Computed properties of K2ScAlF4Cl4 (I4/mmm)

K2ScAlF4Cl4 was modelled from RbScF2Cl2 (P4/mmm; itself a constructed crystal) by replacing 50% of the Sc by Al in an ordered pattern, then replacing Rb by K.

How was it computed?
VASP relaxed the cell in HSE06, with PBE PAW potentials (F, Al, Cl, K_sv, Sc_sv), a 520 eV cutoff, Gaussian smearing of 0.02 eV, 25% exact exchange screened at 0.2 1/Å, and energies, forces and stresses corrected to twice the k-points along each axis by r2SCAN's change. A copy was also relaxed with r2SCAN (VASP) and the machine-learned potential PET-MAD-S 1.6.

Computing times, on virtual CPUs of a shared Intel Xeon server
Method | k-points | One run
HSE06 (VASP) | 3×3×3 | 6 min on 16 CPUs
r2SCAN (VASP) | 5×5×5 | 5.6 min on 2 CPUs
PET-MAD-S 1.6 | n/a | under 1 s on 1 CPU
One run is the wall time to compute the 12-atom cell from scratch, at fixed geometry with those k-points, plus any analysis of its bands, orbitals and charges, which differs between methods. Semilocal runs correct the energies, forces and stresses of HSE06 (VASP) for a coarse k-mesh, and a single run's time leaves them out.

The HSE06 k-mesh is coarse, which can put its gap about 0.05 eV off.

Where are the atoms?
data_K2ScAlF4Cl4
_symmetry_space_group_name_H-M 'I4/mmm'
_symmetry_Int_Tables_number 139
_cell_length_a 5.455
_cell_length_b 5.455
_cell_length_c 16.511
_cell_angle_alpha 90
_cell_angle_beta 90
_cell_angle_gamma 90
loop_
_atom_site_label
_atom_site_fract_x
_atom_site_fract_y
_atom_site_fract_z
F1 0.2643 0.2643 0
Cl1 0 0 0.3588
Cl2 0 0 0.1503
Al1 0 0 0.5
Sc1 0 0 0
K1 0 0.5 0.25

What does the calculation predict?
Property | Method and value
Band gap (eV) | HSE06 gives 6.08, r2SCAN gives 4.86
Formation energy (eV/atom) | HSE06 gives −2.898, r2SCAN gives −3.042, PET-MAD-S 1.6 gives −3.061
Volume per atom (Å³) | HSE06 gives 20.47, r2SCAN gives 20.23, PET-MAD-S 1.6 gives 20.27
Bulk modulus (GPa) | PET-MAD-S 1.6 gives 51
Harmonic-mean hole mass (m_e) | r2SCAN gives 1.66

In HSE06 the gap is nearly direct.

What is known of its stability?
At 0 K, PET-MAD-S 1.6 finds it unstable, with imaginary vibration at the zone centre (down to 40i cm⁻¹).